Relaxed structures: P4/mbm V3B2(110) on Pm-3n W(110)

3 cells of V3B2(110) on 2 of W(110), with [001] along [1-11]; the film is strained by +2.1% and −3.1% in the plane and +0.3% along its normal. The learned potential PET-MAD placed the film on the substrate, for up to three pairs of terminations. DFT then relaxed up to 6 Å on each side of the interface, with the rest of the substrate held and the rest of the film rigid, and the same atoms of each slab alone.

The interface (36 B, 54 V and 64 W atoms), relaxed in r2SCAN+rVV10:
154
Lattice="5.037 7.1235 0 -5.037 7.1235 0 0 0 38.4" pbc="T T F"
W -1.25 1.777 6.546
W -3.769 8.903 6.547
W -1.25 8.9 6.546
W 1.268 8.903 6.547
W -2.52 4.515 7.233
W 2.517 4.515 7.233
W 0.004 6.162 7.235
W 0.004 13.286 7.235
W 0 3.604 8.019
W -2.514 7.077 8.017
W 2.523 7.077 8.017
W 0 10.728 8.019
W 0 0.848 9.005
W 0 7.971 9.005
W -2.518 9.837 9.006
W 2.519 9.837 9.006
W -1.259 5.343 9.879
W 1.259 5.341 9.876
W 3.778 5.343 9.879
W 1.259 12.465 9.876
W -0.001 2.677 10.755
W -2.519 8.007 10.755
W 2.517 8.007 10.755
W 0 9.8 10.755
W 0 0 11.653
W -2.519 3.562 11.653
W 2.519 3.562 11.653
W 0 7.124 11.653
W 0 4.452 12.543
W -2.518 6.233 12.543
W 2.518 6.233 12.543
W 0 11.576 12.543
W -1.259 1.781 13.434
W 1.259 1.781 13.434
W -1.259 8.904 13.434
W 1.259 8.904 13.434
W -2.518 4.452 14.324
W 2.518 4.452 14.324
W 0 6.233 14.324
W 0 13.357 14.324
W 0.035 10.677 15.124
W -0.028 3.521 15.181
W -2.532 7.144 15.184
W 2.532 7.178 15.299
W -2.531 9.794 16.079
W 0.001 0.945 16.167
W 0.019 7.976 16.19
W 2.528 9.76 16.273
W 1.227 5.227 16.756
W -1.221 12.416 16.837
W -1.288 5.35 16.873
W -3.777 5.414 17.044
W -0.046 10.037 17.649
W -2.587 8.016 17.827
W 0.1 2.87 17.988
W 4.903 7.294 18.792
W 2.555 3.712 18.934
W 2.393 6.273 18.862
W -2.228 3.872 18.989
W -0.226 6.193 19.14
W 1.518 8.68 19.186
B -1.096 2.036 19.721
W 0.254 11.38 19.832
W -2.879 6.396 19.887
W -1.111 8.673 19.931
B 1.346 5.034 20.453
B 3.193 7.682 20.455
V 1.743 3.012 21.342
B -2.954 4.597 21.282
V -0.684 4.73 21.296
V 3.389 5.493 21.311
V 1.051 7.129 21.331
B 0.469 9.404 21.292
V 0.121 0.72 21.416
B -1.189 6.908 21.357
B -2.677 7.992 21.429
V 2.639 9.583 21.421
B -1.102 10.428 21.376
B 0.627 12.815 21.445
B 1.381 5.071 22.218
B 3.081 7.52 22.245
B -0.294 2.738 22.286
V -2.785 6.29 22.802
V -1.098 8.666 22.785
V 0.524 11.079 22.79
V -0.271 6.286 23.348
V -1.966 3.94 23.357
V -3.636 8.681 23.371
V 1.385 8.69 23.357
V -1.982 11.06 23.352
V -0.298 13.45 23.37
V 0.553 3.931 23.948
V 2.229 6.309 23.923
V 3.902 8.693 23.958
B -1.956 7.492 24.489
B -0.288 9.875 24.489
B 1.39 12.242 24.493
B 0.457 2.222 25.384
B -1.03 3.278 25.386
B 2.137 4.596 25.379
V -1.603 5.458 25.387
B 0.651 5.649 25.379
B 3.81 6.971 25.384
V -4.003 7.162 25.384
V 0.074 7.833 25.383
B 2.323 8.021 25.381
V -2.325 9.535 25.378
V 1.753 10.209 25.386
V -0.647 11.911 25.385
B -1.964 7.497 26.282
B -0.285 9.871 26.282
B 1.394 12.246 26.282
V 0.553 3.935 26.818
V 2.232 6.309 26.818
V 3.911 8.684 26.818
V -1.968 3.937 27.399
V -0.289 6.311 27.399
V -3.641 8.681 27.399
V 1.39 8.685 27.399
V -1.962 11.056 27.399
V -0.283 13.43 27.399
V -2.804 6.309 27.975
V -1.125 8.684 27.975
V 0.554 11.058 27.975
B -0.286 2.747 28.506
B 1.393 5.122 28.506
B 3.072 7.496 28.506
V 0.085 0.704 29.405
V 1.764 3.078 29.405
B -2.9 4.596 29.438
V -0.657 4.791 29.405
V 3.443 5.452 29.405
B -1.221 6.97 29.438
V 1.022 7.165 29.405
B -2.71 8.022 29.438
B 0.458 9.345 29.438
V 2.701 9.54 29.405
B -1.031 10.397 29.438
B 0.648 12.771 29.438
B -0.286 2.747 30.279
B 1.393 5.122 30.279
B 3.072 7.496 30.279
V -2.806 6.309 30.805
V -1.127 8.683 30.805
V 0.553 11.058 30.805
V -1.954 3.922 31.492
V -0.275 6.297 31.492
V -3.658 8.691 31.49
V 1.404 8.671 31.492
V -1.979 11.066 31.49
V -0.3 13.44 31.49
V 0.548 3.937 31.861
V 2.227 6.311 31.861
V 3.906 8.686 31.861

The strained slab of P4/mbm V3B2(110) alone (36 B and 54 V atoms), relaxed in r2SCAN+rVV10:
90
Lattice="5.037 7.1235 0 -5.037 7.1235 0 0 0 25.6" pbc="T T F"
B -0.343 2.708 7.163
B 1.336 5.082 7.163
B 3.015 7.457 7.163
V -0.004 0.685 7.869
V 1.675 3.059 7.869
V -0.683 4.73 7.869
V 3.354 5.434 7.869
V 0.996 7.105 7.869
V 2.675 9.479 7.869
B -2.953 4.552 7.985
B -1.274 6.926 7.985
B -2.771 7.987 7.985
B 0.405 9.301 7.985
B -1.092 10.361 7.985
B 0.587 12.736 7.985
B -0.344 2.708 8.865
B 1.336 5.082 8.865
B 3.014 7.457 8.865
V -2.862 6.269 9.278
V -1.183 8.644 9.279
V 0.496 11.018 9.278
V -2.012 3.888 9.923
V -0.333 6.262 9.923
V 1.346 8.636 9.923
V -3.712 8.651 9.923
V -2.033 11.026 9.923
V -0.354 13.4 9.923
V 0.496 3.895 10.499
V 2.175 6.269 10.499
V 3.854 8.644 10.499
B -2.022 7.457 11.031
B -0.344 9.831 11.031
B 1.335 12.206 11.031
B 0.403 2.18 11.941
B -1.09 3.236 11.941
B 2.082 4.554 11.941
V -1.667 5.424 11.93
B 0.589 5.61 11.941
B 3.761 6.929 11.941
V -4.057 7.115 11.93
V 0.012 7.798 11.93
B 2.268 7.985 11.941
V -2.378 9.49 11.93
V 1.691 10.173 11.93
V -0.699 11.864 11.93
B -2.022 7.457 12.836
B -0.343 9.832 12.836
B 1.336 12.206 12.836
V 0.495 3.895 13.372
V 2.174 6.269 13.372
V 3.853 8.644 13.372
V -2.025 3.897 13.953
V -0.346 6.271 13.953
V -3.699 8.641 13.952
V 1.333 8.646 13.953
V -2.02 11.016 13.952
V -0.341 13.39 13.952
V -2.862 6.269 14.529
V -1.183 8.644 14.529
V 0.496 11.018 14.529
B -0.344 2.708 15.06
B 1.335 5.082 15.06
B 3.014 7.457 15.06
V 0.027 0.664 15.959
V 1.706 3.038 15.959
B -2.957 4.556 15.992
V -0.715 4.751 15.959
V 3.385 5.413 15.959
B -1.278 6.931 15.992
V 0.964 7.126 15.959
B -2.768 7.983 15.992
B 0.401 9.305 15.992
V 2.643 9.5 15.959
B -1.089 10.357 15.992
B 0.59 12.732 15.992
B -0.343 2.707 16.833
B 1.336 5.082 16.833
B 3.015 7.456 16.833
V -2.863 6.269 17.359
V -1.184 8.644 17.359
V 0.495 11.018 17.359
V -2.011 3.883 18.045
V -0.332 6.257 18.045
V 1.347 8.632 18.045
V -3.716 8.652 18.044
V -2.037 11.026 18.044
V -0.358 13.4 18.044
V 0.491 3.897 18.415
V 2.169 6.271 18.415
V 3.849 8.646 18.415

The interface (36 B, 54 V and 64 W atoms), relaxed in r2SCAN+rVV10:
154
Lattice="5.037 7.1235 0 -5.037 7.1235 0 0 0 40.32" pbc="T T F"
W 0.009 6.944 7.027
W 0.009 14.067 7.027
W -2.505 6.503 7.705
W 2.532 6.503 7.705
W 0.01 4.253 7.889
W 0.01 11.376 7.889
W -3.772 8.875 8.725
W -1.254 8.877 8.725
W 1.265 8.875 8.725
W 3.783 8.877 8.725
W -2.516 4.447 9.307
W 2.521 4.447 9.307
W 0.005 6.198 9.431
W 0.005 13.322 9.431
W 0.002 3.551 10.404
W -2.516 7.099 10.376
W 2.521 7.099 10.376
W 0.002 10.674 10.404
W -2.52 9.826 11.248
W 2.517 9.826 11.248
W -0.002 0.864 11.268
W -0.002 7.988 11.268
W -1.26 5.334 12.117
W 1.261 5.332 12.115
W -1.26 12.458 12.117
W 1.261 12.455 12.115
W 0 2.671 13.021
W -2.518 8.014 13.021
W 2.519 8.014 13.021
W 0 9.795 13.021
W 0 0 13.912
W -2.519 3.562 13.912
W 2.519 3.562 13.912
W 0 7.124 13.912
W 0 4.452 14.802
W -2.518 6.233 14.802
W 2.518 6.233 14.802
W 0 11.576 14.802
W -1.254 1.784 15.674
W -3.763 8.912 15.688
W -1.248 8.904 15.709
W 1.258 8.905 15.699
W -2.515 4.431 16.546
W 0.022 13.354 16.529
W 2.522 4.432 16.589
W -0.003 6.28 16.63
W 0.043 3.503 17.43
W 2.51 7.131 17.411
W -2.44 7.165 17.495
W -0.014 10.664 17.488
W 0.135 0.861 18.329
W -2.471 9.802 18.432
W 2.487 9.782 18.365
W -0.005 8.155 18.548
W -3.731 5.391 19.025
W -1.262 5.109 19.076
W 3.726 5.395 19.091
W 1.182 5.375 19.277
W 2.807 7.816 19.896
W -0.016 2.55 20.091
W -0.11 10.635 20.546
W -2.258 8.329 20.602
W -4.603 6.696 21.044
W 2.293 3.768 21.155
V 0.641 8.33 21.206
V 2.411 10.835 21.151
V -1.095 6.223 21.299
V 1.582 6.196 21.93
V -0.267 3.951 21.973
V 3.374 8.493 22.114
B -1.091 9.637 22.324
B 0.671 12.008 22.407
B -2.823 7.273 22.481
V -1.383 11.749 23.24
B 1.396 4.455 23.295
B -0.097 5.552 23.345
V -0.724 7.663 23.313
B 1.589 7.872 23.341
V -3.153 9.351 23.252
V 1.007 10.018 23.285
B -1.798 3.15 23.369
V -2.382 5.287 23.352
B -0.314 2.15 23.5
B 3.035 6.819 23.459
V -4.83 7.01 23.478
B -2.752 7.335 24.242
B -1.086 9.721 24.161
B 0.626 12.057 24.216
V -0.21 3.822 24.804
V 1.463 6.164 24.797
V 3.125 8.554 24.845
V 2.308 3.784 25.327
V 0.606 8.54 25.342
V 0.626 1.422 25.389
V 3.979 6.139 25.377
V -1.067 6.169 25.358
V 2.289 10.915 25.36
V -3.581 6.158 25.944
V -1.901 8.544 25.921
V -0.228 10.9 25.919
B -1.058 2.611 26.5
B 0.631 4.974 26.493
B 2.292 7.346 26.498
V 0.98 2.937 27.385
V -1.432 4.642 27.385
V 2.659 5.312 27.385
B -2.003 6.829 27.384
V 0.247 7.017 27.385
V 4.338 7.686 27.385
B -3.483 7.877 27.385
B -0.324 9.204 27.384
V 1.926 9.391 27.385
B -1.804 10.252 27.385
B 1.355 11.578 27.384
B -0.125 12.626 27.385
B -1.053 2.596 28.274
B 0.626 4.97 28.274
B 2.305 7.345 28.274
V -3.589 6.169 28.804
V -1.91 8.544 28.804
V -0.231 10.918 28.804
V 0.622 1.411 29.445
V 2.3 3.786 29.445
V -1.055 6.158 29.363
V 3.979 6.16 29.445
V 0.624 8.532 29.363
V 2.303 10.907 29.363
V -0.216 3.784 29.968
V 1.463 6.158 29.968
V 3.142 8.533 29.968
B -2.75 7.358 30.479
B -1.071 9.732 30.479
B 0.609 12.107 30.479
B -1.815 3.133 31.381
V -2.368 5.305 31.364
B -0.136 5.507 31.381
V -0.689 7.68 31.364
B 1.543 7.882 31.381
V 0.99 10.054 31.364
B -0.326 2.079 31.454
B 1.353 4.454 31.454
B 3.032 6.828 31.454
V -4.72 6.969 31.484
V -3.041 9.344 31.484
V -1.361 11.718 31.484
B -2.683 7.312 32.199
B -1.004 9.686 32.199
B 0.676 12.061 32.199
V -0.35 3.875 32.742
V 1.329 6.25 32.742
V 3.008 8.624 32.742
V -1.109 6.186 33.33
V 0.57 8.56 33.33
V 2.249 10.935 33.33

The strained slab of P4/mbm V3B2(110) alone (36 B and 54 V atoms), relaxed in r2SCAN+rVV10:
90
Lattice="5.037 7.1235 0 -5.037 7.1235 0 0 0 25.6" pbc="T T F"
V -0.961 6.095 6.791
V 0.72 8.469 6.791
V 2.398 10.845 6.791
V -0.344 3.88 7.381
V 1.336 6.255 7.381
V 3.014 8.629 7.381
B -2.671 7.309 7.998
B -0.993 9.684 7.998
B 0.686 12.058 7.998
B -0.316 2.078 8.72
B 1.363 4.452 8.72
B 3.042 6.827 8.72
V -4.715 6.972 8.72
V -3.036 9.347 8.72
V -1.357 11.721 8.72
B -1.8 3.13 8.783
V -2.365 5.31 8.794
B -0.121 5.504 8.783
V -0.686 7.685 8.794
B 1.558 7.879 8.783
V 0.993 10.059 8.794
B -2.728 7.347 9.715
B -1.049 9.722 9.715
B 0.63 12.096 9.715
V -0.213 3.787 10.201
V 1.466 6.162 10.201
V 3.145 8.536 10.201
V 0.627 1.414 10.745
V 2.306 3.789 10.745
V 3.985 6.163 10.745
V -1.053 6.161 10.798
V 0.626 8.535 10.798
V 2.305 10.91 10.798
V -3.583 6.172 11.37
V -1.904 8.547 11.37
V -0.225 10.921 11.37
B -1.047 2.596 11.905
B 0.632 4.971 11.905
B 2.311 7.345 11.905
V 0.984 2.941 12.802
V -1.429 4.646 12.802
V 2.663 5.315 12.802
B -2 6.833 12.801
V 0.251 7.02 12.802
V 4.341 7.69 12.802
B -3.48 7.881 12.802
B -0.321 9.207 12.801
V 1.93 9.395 12.802
B -1.801 10.255 12.802
B 1.358 11.582 12.801
B -0.122 12.63 12.802
B -1.05 2.599 13.691
B 0.629 4.974 13.691
B 2.308 7.348 13.691
V -3.586 6.173 14.221
V -1.907 8.547 14.221
V -0.228 10.922 14.221
V -1.052 6.161 14.78
V 0.627 8.536 14.78
V 2.306 10.91 14.78
V 0.625 1.415 14.862
V 2.304 3.789 14.862
V 3.983 6.164 14.862
V -0.213 3.787 15.385
V 1.466 6.162 15.385
V 3.145 8.536 15.385
B -2.747 7.361 15.896
B -1.067 9.736 15.896
B 0.612 12.11 15.896
B -1.812 3.136 16.798
V -2.365 5.309 16.781
B -0.133 5.511 16.798
V -0.686 7.683 16.781
B 1.546 7.885 16.798
V 0.993 10.058 16.781
B -0.323 2.083 16.871
B 1.356 4.457 16.871
B 3.035 6.832 16.871
V -4.716 6.973 16.901
V -3.037 9.347 16.901
V -1.358 11.722 16.901
B -2.679 7.315 17.616
B -1 9.69 17.616
B 0.679 12.064 17.616
V -0.347 3.879 18.159
V 1.332 6.253 18.159
V 3.011 8.627 18.159
V -1.106 6.19 18.747
V 0.573 8.564 18.747
V 2.252 10.938 18.747

The interface (36 B, 54 V and 64 W atoms), relaxed in r2SCAN+rVV10:
154
Lattice="5.037 7.1235 0 -5.037 7.1235 0 0 0 40.32" pbc="T T F"
W -1.25 1.777 7.315
W -3.769 8.903 7.315
W -1.25 8.9 7.315
W 1.268 8.903 7.315
W -2.52 4.515 8.002
W 2.517 4.515 8.002
W 0.004 6.162 8.003
W 0.004 13.286 8.003
W 0 3.604 8.788
W -2.514 7.077 8.786
W 2.523 7.077 8.786
W 0 10.728 8.788
W 0 0.848 9.774
W 0 7.971 9.774
W -2.518 9.837 9.774
W 2.519 9.837 9.774
W -1.259 5.343 10.648
W 1.259 5.341 10.645
W 3.778 5.343 10.648
W 1.259 12.465 10.645
W -0.001 2.677 11.524
W -2.519 8.007 11.524
W 2.517 8.007 11.524
W 0 9.8 11.524
W 0 0 12.422
W -2.519 3.562 12.422
W 2.519 3.562 12.422
W 0 7.124 12.422
W 0 4.452 13.312
W -2.518 6.233 13.312
W 2.518 6.233 13.312
W 0 11.576 13.312
W -1.259 1.781 14.203
W 1.259 1.781 14.203
W -1.259 8.904 14.203
W 1.259 8.904 14.203
W -2.518 4.452 15.093
W 2.518 4.452 15.093
W 0 6.233 15.093
W 0 13.357 15.093
W 0.013 3.554 15.976
W 2.517 7.127 15.962
W -2.518 7.155 15.996
W -0.008 10.675 15.983
W -0.006 0.887 16.913
W -0.002 7.989 16.887
W -2.517 9.825 16.94
W 2.53 9.799 16.886
W -1.258 5.33 17.667
W 3.756 5.384 17.748
W 1.243 12.473 17.66
W 1.246 5.385 17.799
W 0.045 2.745 18.626
W 2.517 7.953 18.622
W 0.011 9.794 18.596
W -2.494 8.076 18.749
W 0.023 7.277 19.637
W -0.005 0.305 19.721
W 2.557 10.389 19.677
W -2.528 10.655 19.774
W -2.617 5.777 19.97
W -0.099 11.894 20.032
W 0.013 4.715 20.293
W 2.546 6.157 20.475
V -0.577 9.136 21.591
V -2.079 6.767 21.941
V 1.259 11.327 21.939
V 2.017 8.91 22.012
V -3.089 9.087 22.023
V 0.372 6.686 22.229
V 0.345 13.699 22.179
V -1.39 4.299 22.3
V -1.352 11.414 22.269
V -0.512 1.919 22.787
V 1.198 4.321 22.8
V 2.884 6.634 22.959
B -1.28 7.952 23.409
B 0.317 10.178 23.414
B -3.01 5.524 23.46
B 1.083 2.584 24.192
B -0.382 3.634 24.241
B 4.481 7.357 24.245
B 2.983 8.412 24.224
B 2.764 4.945 24.291
V -0.952 5.834 24.317
B 1.279 6.002 24.269
V -3.357 7.553 24.271
V 0.75 8.193 24.276
V -1.707 9.917 24.287
V 2.394 10.578 24.283
V -0.01 12.275 24.305
B -3.002 5.503 25.203
B -1.317 7.883 25.178
B 0.349 10.228 25.182
V -0.479 1.934 25.705
V 1.185 4.298 25.71
V 2.877 6.682 25.715
V -1.324 4.302 26.292
V -4.684 6.692 26.29
V 0.357 6.681 26.294
V 2.036 9.049 26.284
V -3.009 9.061 26.277
V -1.326 11.428 26.299
V -2.164 6.687 26.875
V -0.485 9.057 26.877
V 1.192 11.428 26.873
B 0.355 3.121 27.428
B 2.034 5.495 27.428
B 3.713 7.87 27.428
V 0.718 1.082 28.311
V -1.69 2.785 28.311
V 2.397 3.456 28.311
B -2.259 4.969 28.305
V -0.011 5.159 28.311
V 4.076 5.831 28.311
B -3.749 6.022 28.305
B -0.58 7.343 28.305
V 1.668 7.534 28.311
B -2.07 8.397 28.305
B 1.099 9.718 28.305
B -0.391 10.771 28.305
B 0.355 3.121 29.216
B 2.034 5.495 29.216
B 3.713 7.87 29.216
V -2.164 6.682 29.733
V -0.485 9.056 29.733
V 1.194 11.431 29.733
V -1.335 4.314 30.326
V -4.672 6.674 30.327
V 0.344 6.688 30.326
V -2.993 9.049 30.327
V 2.023 9.063 30.326
V -1.314 11.423 30.327
V -0.485 1.933 30.964
V 1.194 4.308 30.964
V 2.873 6.682 30.964
B -3.004 5.495 31.381
B -1.325 7.869 31.381
B 0.354 10.244 31.381
B 1.099 2.596 32.247
B -0.389 3.646 32.244
B 2.777 4.971 32.247
B 1.29 6.021 32.244
B 4.457 7.345 32.247
B 2.969 8.395 32.244
V -0.988 5.849 32.385
V -3.344 7.516 32.389
V 0.691 8.223 32.385
V -1.665 9.891 32.389
V 2.37 10.598 32.385
V 0.014 12.265 32.389
B -3.002 5.495 33.066
B -1.323 7.869 33.066
B 0.356 10.244 33.066

The strained slab of P4/mbm V3B2(110) alone (36 B and 54 V atoms), relaxed in r2SCAN+rVV10:
90
Lattice="5.037 7.1235 0 -5.037 7.1235 0 0 0 25.6" pbc="T T F"
V -2.155 6.718 7.168
V -0.476 9.092 7.168
V 1.204 11.466 7.168
V -1.371 4.38 7.559
V -4.615 6.679 7.559
V 0.308 6.755 7.559
V -2.937 9.054 7.559
V 1.987 9.129 7.559
V -1.258 11.428 7.559
V -0.475 1.968 8.23
V 1.204 4.343 8.23
V 2.883 6.717 8.229
B -2.993 5.53 8.76
B -1.314 7.904 8.76
B 0.365 10.279 8.76
B 1.113 2.626 9.589
B -0.384 3.685 9.589
B 2.792 5 9.589
V -0.95 5.864 9.631
B 1.295 6.06 9.589
B 4.471 7.375 9.589
V -3.358 7.571 9.631
V 0.729 8.238 9.631
B 2.974 8.434 9.589
V -1.679 9.945 9.631
V 2.408 10.613 9.631
V 0.001 12.32 9.631
B -2.993 5.53 10.539
B -1.314 7.904 10.539
B 0.365 10.279 10.539
V -0.475 1.968 11.058
V 1.204 4.343 11.058
V 2.883 6.717 11.058
V -1.311 4.339 11.635
V -4.676 6.721 11.635
V 0.368 6.713 11.635
V -2.996 9.095 11.635
V 2.047 9.088 11.635
V -1.318 11.47 11.635
V -2.154 6.717 12.224
V -0.475 9.092 12.224
V 1.204 11.466 12.224
B 0.365 3.155 12.775
B 2.044 5.53 12.775
B 3.723 7.904 12.775
V 0.729 1.116 13.659
V -1.68 2.82 13.659
V 2.408 3.491 13.659
B -2.248 5.004 13.653
V -0.001 5.194 13.659
V 4.087 5.865 13.659
B -3.739 6.057 13.653
B -0.569 7.378 13.653
V 1.678 7.569 13.659
B -2.06 8.431 13.653
B 1.11 9.753 13.653
B -0.381 10.806 13.653
B 0.366 3.156 14.563
B 2.045 5.53 14.563
B 3.724 7.905 14.563
V -2.154 6.716 15.08
V -0.475 9.091 15.08
V 1.204 11.465 15.08
V -1.324 4.349 15.674
V -4.662 6.709 15.674
V 0.355 6.723 15.674
V -2.983 9.083 15.674
V 2.034 9.098 15.674
V -1.304 11.458 15.674
V -0.475 1.968 16.311
V 1.204 4.343 16.311
V 2.883 6.717 16.311
B -2.993 5.53 16.728
B -1.314 7.904 16.728
B 0.365 10.279 16.728
B 1.109 2.631 17.595
B -0.379 3.681 17.592
B 2.788 5.006 17.595
B 1.301 6.055 17.592
B 4.467 7.38 17.595
B 2.98 8.43 17.592
V -0.977 5.883 17.732
V -3.334 7.551 17.736
V 0.702 8.258 17.732
V -1.655 9.926 17.736
V 2.381 10.632 17.732
V 0.024 12.3 17.736
B -2.992 5.529 18.414
B -1.313 7.904 18.414
B 0.366 10.278 18.414
